Relaxed structures from a DFT study of Cu on Te's site in free-standing monolayer 2H-MoTe2

They can include metastable forms and reference structures, such as a clean host or a free molecule. Learned potentials proposed many of the starting structures, and made any amorphous part.

A slab (CuMo36Te71, charge +2, net moment 1 μB), relaxed in r2SCAN+rVV10:
108
Lattice="21.2375 0 0 -10.6187 18.3922 0 0 0 20" pbc="T T F"
Te 3.699 1.87 8.053
Te 7.227 1.951 8.066
Te 1.7 5.333 8.053
Te 3.534 8.347 8.066
Te 10.663 2.037 8.205
Te 17.705 2.043 8.202
Te 14.183 2.058 8.222
Te 5.158 5.021 8.227
Te -1.782 5.115 8.16
Te 8.808 5.086 8.18
Te 12.373 5.111 8.193
Te 15.918 5.1 8.228
Te 7.04 8.149 8.18
Te -3.563 8.171 8.193
Te 10.592 8.158 8.201
Te 14.138 8.167 8.196
Te -0.02 8.28 8.151
Te -5.327 11.228 8.189
Te 8.844 11.223 8.193
Te 12.374 11.224 8.195
Te -1.784 11.263 8.184
Te 1.769 11.313 8.183
Te 5.327 11.28 8.205
Te -7.093 14.285 8.193
Te -3.526 14.279 8.183
Te 0.032 14.322 8.191
Te 3.574 14.342 8.204
Te 7.104 14.317 8.221
Te 10.607 14.299 8.228
Te -5.226 17.299 8.151
Te -1.705 17.331 8.183
Te -8.848 17.355 8.159
Te 1.82 17.38 8.204
Te 8.853 17.375 8.202
Te 5.37 17.404 8.283
Te 0.285 2.207 8.824
Mo 3.082 3.822 9.845
Mo 5.512 2.778 9.926
Mo -0.088 6.248 9.939
Mo 3.393 6.449 9.926
Mo -7.02 18.256 9.939
Mo 14.171 0.027 10.03
Mo 8.838 3.033 9.974
Mo 12.407 3.085 10.005
Mo 15.95 3.058 10.039
Mo 19.323 3.101 10.021
Mo -3.525 6.129 9.996
Mo 7.009 6.089 9.955
Mo 10.58 6.102 9.987
Mo 14.13 6.134 10.002
Mo -1.785 9.218 9.977
Mo 5.277 9.201 9.974
Mo 8.805 9.175 9.987
Mo 12.369 9.184 9.994
Mo 15.911 9.192 9.992
Mo 1.783 9.255 9.965
Mo 10.609 12.233 10.002
Mo 14.147 12.247 9.992
Mo -3.556 12.251 9.987
Mo -0.009 12.286 9.986
Mo 3.544 12.299 9.995
Mo 7.107 12.266 10.005
Mo -8.842 15.339 9.996
Mo -5.297 15.301 9.977
Mo -1.752 15.304 9.986
Mo 1.799 15.343 10.005
Mo 5.34 15.322 10.029
Mo 8.854 15.348 10.039
Mo 10.578 18.248 10.02
Mo -3.481 18.372 9.965
Mo 0.036 18.375 9.995
Mo 17.786 0.049 10.083
Te 5.122 4.999 11.612
Cu 20.159 1.42 11.68
Te 3.559 1.925 11.715
Te 1.678 5.183 11.715
Te 7.169 1.962 11.845
Te 10.63 2.042 11.777
Te 14.146 2.065 11.823
Te -1.736 5.119 11.809
Te 8.778 5.085 11.764
Te 12.357 5.121 11.803
Te 15.919 5.14 11.792
Te 7.024 8.123 11.764
Te -3.546 8.182 11.784
Te -0.006 8.247 11.77
Te 10.584 8.153 11.777
Te 14.139 8.178 11.797
Te 3.516 8.291 11.845
Te -5.321 11.232 11.793
Te 5.314 11.248 11.777
Te 8.845 11.204 11.803
Te 12.383 11.22 11.797
Te -1.782 11.252 11.783
Te 1.761 11.284 11.781
Te -7.075 14.295 11.783
Te -3.534 14.287 11.783
Te 0.014 14.312 11.793
Te 3.551 14.316 11.816
Te 7.093 14.282 11.823
Te 10.642 14.28 11.791
Te -5.248 17.327 11.77
Te -1.734 17.339 11.781
Te -8.822 17.394 11.809
Te 1.786 17.373 11.816
Te 5.327 17.379 11.817
Te 17.644 2.064 11.947
Te 8.84 17.311 11.946

A slab (CuMo36Te71, charge +2, net moment 1 μB), relaxed in r2SCAN+rVV10:
108
Lattice="21.2375 0 0 -10.6187 18.3922 0 0 0 20" pbc="T T F"
Te -0.001 2.039 8.128
Te 3.524 2.068 8.195
Te 17.713 2.067 8.192
Te -1.783 5.087 8.198
Te 1.786 5.084 8.201
Te -8.87 17.366 8.188
Te 8.87 17.367 8.187
Te 10.619 2.045 8.28
Te 7.073 2.053 8.265
Te 14.165 2.053 8.264
Te 5.305 5.101 8.271
Te 8.848 5.11 8.272
Te 12.391 5.11 8.271
Te 15.934 5.101 8.273
Te -3.541 8.164 8.262
Te 0 8.152 8.265
Te 3.543 8.163 8.265
Te 7.082 8.171 8.274
Te 10.619 8.171 8.276
Te 14.157 8.172 8.273
Te -5.315 11.235 8.276
Te -1.773 11.232 8.267
Te 1.774 11.231 8.267
Te 5.314 11.234 8.278
Te 8.848 11.239 8.272
Te 12.389 11.239 8.272
Te -7.09 14.305 8.258
Te -3.545 14.305 8.267
Te 0 14.302 8.272
Te 3.545 14.305 8.267
Te 7.09 14.304 8.259
Te 10.617 14.31 8.278
Te -5.329 17.378 8.272
Te -1.775 17.376 8.264
Te 1.775 17.375 8.264
Te 5.328 17.378 8.275
Mo -0.001 0.046 9.951
Mo 3.458 0.049 10.012
Mo 17.781 0.051 10.012
Mo -1.718 3.032 9.959
Mo 1.714 3.029 9.963
Mo 0.001 6.043 10.013
Mo 7.07 0.014 10.059
Mo 14.165 0.016 10.059
Mo 5.268 3.045 10.053
Mo 15.972 3.041 10.053
Mo 8.839 3.072 10.07
Mo 12.401 3.071 10.07
Mo -3.51 6.109 10.052
Mo 3.514 6.106 10.054
Mo 7.074 6.125 10.071
Mo 10.62 6.125 10.073
Mo 14.162 6.127 10.069
Mo -1.773 9.177 10.058
Mo 1.772 9.176 10.059
Mo 5.307 9.181 10.071
Mo 8.851 9.198 10.073
Mo 12.388 9.197 10.073
Mo 15.933 9.18 10.07
Mo 0.001 12.248 10.063
Mo -7.086 12.275 10.07
Mo -3.543 12.26 10.066
Mo 3.542 12.261 10.067
Mo 7.086 12.273 10.071
Mo 10.619 12.257 10.069
Mo -5.332 15.32 10.058
Mo -1.775 15.336 10.063
Mo 1.775 15.335 10.064
Mo 5.332 15.317 10.06
Mo -8.847 15.371 10.051
Mo 8.845 15.373 10.052
Mo 0.001 18.383 10.067
Cu -0.007 2.017 11.648
Te 3.434 2.046 11.829
Te 17.806 2.047 11.83
Te -1.722 5.019 11.821
Te 1.724 5.018 11.822
Te 15.949 5.094 11.848
Te 0 8.11 11.825
Te 10.618 14.328 11.842
Te -5.366 17.399 11.817
Te 5.365 17.4 11.817
Te -8.904 17.459 11.824
Te 8.903 17.46 11.826
Te 7.051 2.047 11.859
Te 10.619 2.041 11.859
Te 14.188 2.048 11.86
Te 5.291 5.093 11.853
Te 8.844 5.107 11.872
Te 12.395 5.107 11.872
Te -3.526 8.147 11.861
Te 3.527 8.146 11.861
Te 7.078 8.169 11.87
Te 10.62 8.171 11.87
Te 14.162 8.17 11.869
Te -5.311 11.236 11.862
Te -1.77 11.224 11.858
Te 1.771 11.223 11.859
Te 5.311 11.236 11.863
Te 8.849 11.244 11.871
Te 12.389 11.244 11.871
Te -7.098 14.328 11.864
Te -3.55 14.312 11.858
Te -0.001 14.302 11.854
Te 3.549 14.312 11.86
Te 7.098 14.328 11.865
Te -1.783 17.377 11.862
Te 1.783 17.376 11.863

A slab (CuMo36Te71, net moment 1 μB), relaxed in r2SCAN+rVV10:
108
Lattice="21.2375 0 0 -10.6187 18.3922 0 0 0 20" pbc="T T F"
Te -0.024 2.03 8.129
Te -1.788 5.146 8.137
Te -8.826 17.336 8.137
Te 3.518 2.063 8.198
Te 17.687 2.057 8.177
Te 1.775 5.082 8.197
Te -3.547 8.189 8.243
Te -7.071 14.292 8.243
Te 8.853 17.355 8.176
Te 10.615 2.05 8.283
Te 7.071 2.052 8.261
Te 14.155 2.051 8.255
Te 5.301 5.105 8.273
Te 8.843 5.111 8.279
Te 12.383 5.111 8.274
Te 15.926 5.114 8.261
Te 0.003 8.178 8.251
Te 3.543 8.164 8.26
Te 7.078 8.169 8.279
Te 10.614 8.172 8.286
Te 14.153 8.177 8.265
Te -5.309 11.24 8.27
Te -1.766 11.247 8.252
Te 1.776 11.242 8.26
Te 5.312 11.234 8.283
Te 8.848 11.235 8.274
Te 12.388 11.234 8.266
Te -3.532 14.305 8.253
Te 0.006 14.309 8.271
Te 3.545 14.305 8.263
Te 7.083 14.299 8.255
Te 10.621 14.302 8.261
Te -5.305 17.373 8.252
Te -1.765 17.376 8.26
Te 1.772 17.376 8.263
Te 5.316 17.375 8.258
Mo -1.754 3.134 9.906
Mo -10.553 18.371 9.905
Mo 3.481 0.019 9.991
Mo 7.079 0.01 10.049
Mo 17.75 0.031 9.999
Mo 1.69 3.022 9.957
Mo 5.269 3.045 10.045
Mo 15.954 3.052 10.03
Mo -3.499 6.132 10.021
Mo -0.013 6.072 9.99
Mo 3.501 6.107 10.045
Mo -1.78 9.198 10.04
Mo 1.778 9.192 10.049
Mo -5.314 15.318 10.04
Mo -8.828 15.361 10.021
Mo 8.85 15.357 10.03
Mo 14.164 0.013 10.05
Mo 8.83 3.069 10.071
Mo 12.401 3.07 10.068
Mo 7.071 6.127 10.073
Mo 10.615 6.125 10.077
Mo 14.158 6.138 10.06
Mo 5.303 9.179 10.07
Mo 8.842 9.197 10.077
Mo 12.394 9.199 10.07
Mo 15.929 9.188 10.057
Mo -3.531 12.267 10.054
Mo 0.002 12.254 10.055
Mo 3.536 12.266 10.064
Mo 7.089 12.27 10.068
Mo 10.624 12.258 10.06
Mo 14.152 12.267 10.057
Mo -1.776 15.334 10.056
Mo 1.782 15.334 10.06
Mo 5.323 15.325 10.05
Mo 0.001 18.388 10.064
Cu -0.121 1.974 11.508
Te 3.422 2.03 11.8
Te 14.195 2.049 11.848
Te 17.814 2.068 11.782
Te 1.699 5.017 11.8
Te -1.729 5.055 11.809
Te 5.275 5.09 11.843
Te 15.961 5.104 11.818
Te -0.004 8.127 11.801
Te -3.526 8.156 11.838
Te -5.306 11.242 11.844
Te -1.767 11.231 11.847
Te -7.089 14.326 11.838
Te -3.546 14.312 11.847
Te 0.002 14.307 11.844
Te 7.102 14.334 11.848
Te 10.63 14.337 11.818
Te -8.876 17.432 11.809
Te -5.353 17.392 11.801
Te 5.359 17.399 11.811
Te 8.927 17.459 11.783
Te 7.042 2.041 11.852
Te 10.618 2.044 11.854
Te 8.839 5.105 11.871
Te 12.399 5.109 11.865
Te 3.518 8.145 11.852
Te 7.07 8.168 11.871
Te 10.62 8.175 11.865
Te 14.167 8.174 11.862
Te 1.768 11.23 11.852
Te 5.309 11.239 11.854
Te 8.854 11.25 11.865
Te 12.392 11.248 11.862
Te 3.553 14.315 11.854
Te -1.78 17.375 11.853
Te 1.785 17.378 11.854

A slab (CuMo36Te71, net moment 3 μB), relaxed in r2SCAN+rVV10:
108
Lattice="21.2375 0 0 -10.6187 18.3922 0 0 0 20" pbc="T T F"
Te -1.776 5.149 8.138
Te -8.816 17.345 8.136
Te 0.003 2.045 8.162
Te 3.568 2.037 8.169
Te 7.091 2.046 8.245
Te 17.67 2.031 8.174
Te 1.777 5.139 8.168
Te 15.929 5.111 8.244
Te 0.003 8.188 8.245
Te 3.547 8.184 8.245
Te 10.621 14.305 8.244
Te -5.296 17.367 8.244
Te 5.287 17.358 8.225
Te 8.823 17.353 8.171
Te 10.617 2.046 8.264
Te 14.151 2.048 8.253
Te 5.306 5.108 8.259
Te 8.85 5.111 8.268
Te 12.387 5.111 8.27
Te -3.544 8.177 8.259
Te 7.081 8.175 8.268
Te 10.617 8.174 8.272
Te 14.155 8.176 8.267
Te -5.31 11.24 8.267
Te -1.77 11.248 8.253
Te 1.772 11.247 8.257
Te 5.31 11.238 8.264
Te 8.85 11.238 8.27
Te 12.388 11.236 8.267
Te -7.079 14.301 8.258
Te -3.533 14.301 8.253
Te 0 14.306 8.26
Te 3.537 14.302 8.257
Te 7.079 14.298 8.253
Te -1.762 17.37 8.257
Te 1.766 17.371 8.258
Mo -1.802 3.128 9.907
Mo 1.801 3.085 9.915
Mo -10.583 18.33 9.905
Mo 3.506 0.004 9.996
Mo 7.085 0.009 10.042
Mo 5.295 3.037 10.025
Mo 15.954 3.06 10.025
Mo -3.507 6.098 10.024
Mo -0.014 6.1 9.996
Mo 3.507 6.133 10.025
Mo -1.768 9.203 10.042
Mo 1.78 9.198 10.042
Mo -5.303 15.326 10.042
Mo 5.312 15.338 10.042
Mo -8.861 15.373 10.023
Mo 8.858 15.354 10.024
Mo 3.55 18.39 10.042
Mo 7.068 18.385 9.999
Mo 10.621 0.002 10.056
Mo 8.844 3.065 10.059
Mo 12.39 3.062 10.059
Mo 7.077 6.13 10.056
Mo 10.619 6.132 10.067
Mo 14.171 6.129 10.056
Mo 5.306 9.193 10.058
Mo 8.849 9.197 10.067
Mo 12.386 9.195 10.067
Mo 15.926 9.193 10.059
Mo -3.536 12.264 10.056
Mo 0 12.262 10.054
Mo 3.542 12.264 10.056
Mo 7.077 12.265 10.058
Mo 10.623 12.274 10.055
Mo 14.154 12.262 10.059
Mo -1.77 15.327 10.054
Mo 1.771 15.328 10.054
Cu -0.03 2.021 11.39
Te 3.455 2.042 11.791
Te 7.054 2.044 11.842
Te 14.188 2.046 11.833
Te 17.789 2.041 11.782
Te -1.722 5.043 11.814
Te 1.725 5.038 11.792
Te 5.276 5.091 11.815
Te 15.96 5.094 11.829
Te -3.523 8.145 11.828
Te 0.003 8.143 11.808
Te 3.527 8.154 11.841
Te -1.768 11.234 11.849
Te 1.77 11.233 11.845
Te -7.097 14.335 11.828
Te -3.544 14.31 11.849
Te 0 14.306 11.848
Te 3.548 14.311 11.845
Te 7.096 14.331 11.832
Te 10.622 14.341 11.828
Te -8.883 17.447 11.813
Te -5.335 17.39 11.808
Te -1.776 17.375 11.845
Te 1.779 17.375 11.845
Te 5.325 17.38 11.83
Te 8.892 17.451 11.782
Te 10.617 2.043 11.853
Te 8.84 5.106 11.856
Te 12.398 5.106 11.854
Te 7.072 8.169 11.856
Te 10.617 8.174 11.864
Te 14.164 8.17 11.857
Te -5.307 11.241 11.851
Te 5.308 11.239 11.853
Te 12.387 11.248 11.857
Te 8.851 11.25 11.853

A slab (CuMo36Te71, charge +1), relaxed in r2SCAN+rVV10:
108
Lattice="21.2375 0 0 -10.6187 18.3922 0 0 0 20" pbc="T T F"
Te 0.001 2.044 8.118
Te 3.532 2.068 8.193
Te 17.706 2.068 8.192
Te -1.786 5.091 8.191
Te 1.787 5.091 8.191
Te -8.872 17.365 8.192
Te 8.873 17.365 8.192
Te 7.077 2.054 8.269
Te 10.619 2.05 8.292
Te 14.161 2.054 8.268
Te 5.31 5.109 8.282
Te 8.851 5.113 8.285
Te 12.387 5.113 8.284
Te 15.928 5.109 8.28
Te -3.547 8.168 8.267
Te 0.001 8.159 8.274
Te 3.548 8.168 8.268
Te 7.084 8.174 8.284
Te 10.619 8.174 8.295
Te 14.155 8.174 8.284
Te -5.314 11.237 8.292
Te -1.773 11.236 8.272
Te 1.774 11.236 8.272
Te 5.315 11.237 8.292
Te 8.852 11.237 8.284
Te 12.387 11.237 8.284
Te -7.088 14.303 8.269
Te -3.545 14.305 8.272
Te 0 14.306 8.284
Te 3.546 14.305 8.272
Te 7.089 14.302 8.269
Te 10.619 14.306 8.282
Te -5.322 17.379 8.276
Te -1.772 17.376 8.273
Te 1.772 17.376 8.273
Te 5.323 17.378 8.274
Mo -1.716 3.036 9.949
Mo 1.717 3.037 9.95
Mo 3.459 0.048 10.009
Mo 17.778 0.047 10.008
Mo 0.001 0.062 9.95
Mo 0 6.038 10.008
Mo 7.073 0.018 10.063
Mo 14.166 0.018 10.062
Mo 5.272 3.046 10.054
Mo 15.966 3.047 10.053
Mo 8.833 3.073 10.08
Mo 12.405 3.072 10.079
Mo -3.503 6.108 10.052
Mo 3.504 6.109 10.053
Mo 7.081 6.132 10.08
Mo 10.619 6.126 10.087
Mo 14.158 6.132 10.079
Mo -1.781 9.182 10.061
Mo 1.782 9.182 10.062
Mo 5.308 9.179 10.079
Mo 8.846 9.199 10.087
Mo 12.393 9.198 10.087
Mo 15.931 9.18 10.079
Mo 0 12.247 10.069
Mo -3.535 12.264 10.073
Mo 3.536 12.264 10.073
Mo 7.093 12.272 10.079
Mo 10.619 12.261 10.08
Mo 14.145 12.272 10.079
Mo -5.328 15.324 10.063
Mo -1.783 15.335 10.07
Mo 1.783 15.335 10.069
Mo 5.328 15.325 10.062
Mo -8.85 15.37 10.054
Mo 8.851 15.37 10.054
Mo 0 18.388 10.074
Cu 0.001 2.042 11.637
Te 3.432 2.048 11.819
Te 17.806 2.048 11.818
Te -1.719 5.015 11.817
Te 1.719 5.015 11.818
Te 5.287 5.097 11.849
Te 15.951 5.097 11.848
Te 0 8.109 11.816
Te 10.619 14.331 11.849
Te -5.366 17.404 11.817
Te 5.367 17.404 11.817
Te -8.905 17.462 11.819
Te 8.905 17.463 11.818
Te 7.047 2.047 11.865
Te 10.619 2.045 11.865
Te 14.191 2.047 11.864
Te 8.843 5.107 11.882
Te 12.396 5.107 11.882
Te -3.525 8.145 11.863
Te 3.526 8.145 11.864
Te 7.075 8.171 11.882
Te 10.619 8.175 11.88
Te 14.164 8.17 11.882
Te -5.309 11.24 11.864
Te -1.768 11.225 11.864
Te 1.769 11.225 11.864
Te 5.31 11.24 11.864
Te 8.851 11.246 11.882
Te 12.388 11.246 11.882
Te -7.097 14.332 11.865
Te -3.552 14.314 11.865
Te 0 14.305 11.854
Te 3.552 14.314 11.865
Te 7.098 14.332 11.864
Te -1.783 17.377 11.865
Te 1.784 17.377 11.864

A slab (CuMo36Te71, charge +1, net moment 2 μB), relaxed in r2SCAN+rVV10:
108
Lattice="21.2375 0 0 -10.6187 18.3922 0 0 0 20" pbc="T T F"
Te -1.784 5.154 8.127
Te -8.817 17.337 8.127
Te -0.021 2.031 8.155
Te 17.689 2.05 8.195
Te 3.518 2.064 8.212
Te 1.776 5.082 8.21
Te 5.306 17.369 8.246
Te 8.847 17.359 8.191
Te 7.072 2.054 8.263
Te 10.612 2.051 8.276
Te 14.157 2.055 8.263
Te 5.299 5.103 8.277
Te 8.843 5.112 8.279
Te 12.385 5.112 8.278
Te 15.93 5.115 8.258
Te -3.546 8.182 8.258
Te 0.005 8.172 8.261
Te 3.545 8.163 8.263
Te 7.079 8.168 8.279
Te 10.614 8.171 8.277
Te 14.152 8.178 8.267
Te -5.309 11.24 8.269
Te -1.767 11.246 8.256
Te 1.777 11.24 8.264
Te 5.312 11.231 8.275
Te 8.849 11.235 8.277
Te 12.389 11.233 8.267
Te -7.076 14.297 8.258
Te -3.533 14.305 8.257
Te 0.004 14.308 8.267
Te 3.546 14.305 8.268
Te 7.087 14.299 8.262
Te 10.625 14.304 8.257
Te -5.309 17.377 8.261
Te -1.766 17.377 8.265
Te 1.773 17.377 8.268
Mo -1.761 3.173 9.917
Mo -10.527 18.343 9.915
Mo 3.469 0.018 10.005
Mo 17.719 0.011 10.012
Mo 1.7 3.028 9.976
Mo 15.96 3.065 10.038
Mo -3.494 6.108 10.032
Mo -0.02 6.061 10.004
Mo -1.774 9.199 10.047
Mo -5.31 15.322 10.047
Mo -8.846 15.378 10.031
Mo 8.864 15.356 10.037
Mo 7.078 0.015 10.055
Mo 10.621 0.005 10.066
Mo 14.176 0.01 10.055
Mo 5.274 3.046 10.055
Mo 8.835 3.069 10.072
Mo 12.392 3.065 10.069
Mo 3.504 6.11 10.054
Mo 7.07 6.126 10.074
Mo 10.616 6.132 10.076
Mo 14.167 6.138 10.063
Mo 1.782 9.188 10.054
Mo 5.305 9.183 10.071
Mo 8.849 9.194 10.075
Mo 12.385 9.194 10.071
Mo 15.925 9.192 10.062
Mo -3.535 12.265 10.059
Mo 0.003 12.258 10.058
Mo 3.545 12.262 10.065
Mo 7.08 12.265 10.068
Mo 10.628 12.266 10.062
Mo 14.153 12.262 10.062
Mo -1.772 15.332 10.059
Mo 1.776 15.331 10.061
Mo 5.327 15.338 10.054
Cu -0.144 1.959 11.497
Te 3.431 2.033 11.815
Te 14.192 2.053 11.849
Te 17.811 2.064 11.787
Te 1.705 5.023 11.816
Te -1.727 5.062 11.843
Te 15.958 5.107 11.835
Te 0 8.128 11.81
Te -3.527 8.153 11.838
Te -7.092 14.327 11.838
Te 7.103 14.33 11.848
Te 10.631 14.333 11.834
Te -8.871 17.431 11.842
Te -5.35 17.394 11.811
Te 5.343 17.39 11.837
Te 8.923 17.457 11.789
Te 7.05 2.044 11.86
Te 10.616 2.045 11.864
Te 5.279 5.092 11.851
Te 8.841 5.107 11.872
Te 12.397 5.11 11.864
Te 3.524 8.149 11.859
Te 7.073 8.169 11.871
Te 10.618 8.174 11.873
Te 14.162 8.175 11.866
Te -5.306 11.242 11.855
Te -1.767 11.234 11.853
Te 1.771 11.231 11.854
Te 5.309 11.236 11.863
Te 8.853 11.248 11.863
Te 12.391 11.243 11.865
Te -3.544 14.312 11.854
Te 0.001 14.306 11.852
Te 3.554 14.313 11.854
Te -1.777 17.376 11.855
Te 1.784 17.378 11.854

A slab (CuMo36Te71, charge +1), relaxed in HSE06:
108
Lattice="21.0747 0 0 -10.5374 18.2512 0 0 0 20" pbc="T T F"
Te 0 2.029 8.123
Te 3.502 2.055 8.202
Te 17.573 2.055 8.203
Te -1.774 5.048 8.203
Te 1.774 5.049 8.202
Te -8.81 17.234 8.202
Te 8.808 17.233 8.201
Te 7.023 2.039 8.275
Te 10.537 2.035 8.3
Te 14.052 2.039 8.275
Te 5.271 5.072 8.288
Te 8.784 5.075 8.293
Te 12.291 5.075 8.293
Te 15.804 5.072 8.287
Te -3.521 8.105 8.276
Te 0 8.096 8.281
Te 3.521 8.105 8.276
Te 7.03 8.112 8.293
Te 10.537 8.112 8.306
Te 14.045 8.112 8.293
Te -1.76 11.15 8.28
Te 1.759 11.15 8.28
Te 8.784 11.15 8.293
Te 12.291 11.15 8.293
Te -5.275 11.151 8.301
Te 5.274 11.151 8.301
Te -7.035 14.193 8.275
Te -3.518 14.195 8.279
Te 0 14.196 8.292
Te 3.518 14.195 8.28
Te 7.035 14.192 8.275
Te 10.537 14.193 8.287
Te -5.282 17.246 8.28
Te -1.758 17.243 8.279
Te 1.758 17.243 8.28
Te 5.282 17.246 8.281
Mo 3.432 0.047 10.007
Mo 17.643 0.047 10.008
Mo -0.001 0.068 9.951
Mo -1.697 3.01 9.953
Mo 1.697 3.009 9.952
Mo 0 5.991 10.009
Mo 7.018 0.018 10.061
Mo 14.057 0.018 10.061
Mo 5.232 3.026 10.053
Mo 12.31 3.05 10.08
Mo 15.843 3.026 10.053
Mo 8.764 3.05 10.08
Mo -3.48 6.061 10.053
Mo 3.48 6.061 10.053
Mo 7.026 6.085 10.081
Mo 10.537 6.079 10.089
Mo 14.048 6.085 10.081
Mo -1.768 9.111 10.062
Mo 1.768 9.111 10.062
Mo 5.267 9.108 10.08
Mo 8.776 9.129 10.089
Mo 12.298 9.129 10.089
Mo 15.808 9.108 10.08
Mo -3.508 12.171 10.074
Mo 0 12.153 10.07
Mo 3.508 12.171 10.074
Mo 7.039 12.179 10.08
Mo 10.537 12.167 10.08
Mo 14.035 12.179 10.08
Mo -5.287 15.208 10.061
Mo -1.77 15.218 10.069
Mo 1.769 15.218 10.069
Mo 5.287 15.208 10.061
Mo -8.785 15.251 10.053
Mo 8.785 15.25 10.052
Mo 0 18.247 10.074
Cu 0.004 2.021 11.739
Te 3.408 2.031 11.81
Te 17.667 2.032 11.809
Te -1.707 4.979 11.81
Te 1.707 4.978 11.81
Te 5.247 5.058 11.843
Te 15.827 5.058 11.844
Te 0 8.047 11.809
Te 0 14.196 11.847
Te 10.537 14.221 11.843
Te -8.836 17.328 11.809
Te -5.325 17.271 11.808
Te 5.325 17.271 11.808
Te 8.835 17.326 11.81
Te 6.992 2.031 11.856
Te 10.537 2.029 11.857
Te 14.082 2.032 11.857
Te 8.775 5.068 11.876
Te 12.3 5.068 11.876
Te -3.499 8.083 11.857
Te 3.499 8.082 11.857
Te 7.02 8.108 11.876
Te 10.537 8.112 11.875
Te 14.055 8.108 11.877
Te -1.755 11.139 11.857
Te 1.755 11.139 11.857
Te -5.269 11.154 11.857
Te 5.269 11.154 11.857
Te 8.782 11.161 11.876
Te 12.292 11.161 11.876
Te -7.044 14.223 11.856
Te -3.525 14.205 11.857
Te 3.525 14.205 11.857
Te 7.044 14.223 11.856
Te -1.77 17.245 11.857
Te 1.77 17.245 11.857

A slab (CuMo36Te71, charge +1, net moment 2 μB), relaxed in HSE06:
108
Lattice="21.0747 0 0 -10.5374 18.2512 0 0 0 20" pbc="T T F"
Te -1.771 5.11 8.132
Te -8.753 17.204 8.132
Te -0.011 2.022 8.159
Te 3.5 2.047 8.214
Te 17.547 2.025 8.22
Te 1.766 5.05 8.214
Te 5.243 17.223 8.233
Te 8.771 17.226 8.22
Te 7.023 2.039 8.268
Te 10.53 2.035 8.283
Te 14.043 2.035 8.271
Te 5.266 5.069 8.281
Te 8.781 5.075 8.286
Te 12.292 5.074 8.289
Te 15.807 5.08 8.26
Te -3.52 8.112 8.275
Te 0.006 8.108 8.272
Te 3.521 8.105 8.268
Te 7.029 8.109 8.286
Te 10.535 8.111 8.288
Te 14.043 8.116 8.278
Te 5.271 11.144 8.283
Te 12.294 11.146 8.278
Te -5.271 11.152 8.284
Te -1.758 11.156 8.269
Te 1.759 11.152 8.274
Te 8.784 11.151 8.289
Te -7.028 14.189 8.275
Te -3.511 14.193 8.269
Te -0.002 14.194 8.278
Te 3.512 14.189 8.278
Te 7.027 14.187 8.271
Te 10.546 14.191 8.26
Te -5.269 17.244 8.272
Te -1.756 17.241 8.274
Te 1.751 17.24 8.278
Mo -1.731 3.161 9.922
Mo -10.421 18.214 9.921
Mo 3.439 0.022 10.006
Mo 1.705 3.013 9.967
Mo 5.238 3.024 10.05
Mo 15.823 3.057 10.038
Mo -3.467 6.044 10.037
Mo -0.018 6.009 10.006
Mo 8.803 15.216 10.038
Mo -8.792 15.268 10.037
Mo 6.997 18.235 10.012
Mo 7.024 0.018 10.055
Mo 10.534 0.006 10.067
Mo 8.768 3.047 10.072
Mo 12.294 3.039 10.069
Mo 3.482 6.066 10.05
Mo 7.022 6.082 10.073
Mo 10.536 6.086 10.078
Mo 14.065 6.09 10.066
Mo -1.76 9.123 10.052
Mo 1.771 9.116 10.055
Mo 5.266 9.112 10.072
Mo 8.782 9.124 10.078
Mo 12.292 9.125 10.076
Mo 15.799 9.118 10.068
Mo -3.509 12.169 10.065
Mo -0.002 12.16 10.063
Mo 3.515 12.162 10.067
Mo 7.023 12.17 10.07
Mo 10.551 12.177 10.066
Mo 14.04 12.166 10.068
Mo -5.273 15.208 10.052
Mo -1.763 15.212 10.062
Mo 1.757 15.21 10.064
Mo 5.277 15.228 10.054
Mo 3.533 18.249 10.054
Cu -0.1 1.968 11.608
Te 3.417 2.021 11.805
Te 14.077 2.032 11.839
Te 17.654 2.039 11.764
Te 1.703 4.991 11.806
Te 5.245 5.057 11.84
Te 15.834 5.067 11.838
Te -3.5 8.083 11.832
Te 0.003 8.063 11.805
Te 1.755 11.142 11.85
Te -7.044 14.22 11.832
Te -0.003 14.194 11.848
Te 3.521 14.199 11.846
Te 7.042 14.218 11.839
Te 10.549 14.222 11.838
Te -1.767 17.242 11.849
Te 1.763 17.243 11.846
Te 5.279 17.243 11.848
Te -5.309 17.265 11.805
Te 8.837 17.312 11.764
Te 6.997 2.031 11.852
Te 10.532 2.03 11.857
Te -1.708 5.02 11.853
Te 8.775 5.069 11.865
Te 12.304 5.069 11.856
Te 3.501 8.087 11.852
Te 7.022 8.107 11.865
Te 10.537 8.112 11.868
Te 14.053 8.11 11.864
Te -1.756 11.143 11.851
Te 5.268 11.148 11.857
Te -5.268 11.154 11.852
Te 8.786 11.163 11.856
Te 12.294 11.157 11.864
Te -3.521 14.201 11.851
Te -8.8 17.304 11.853
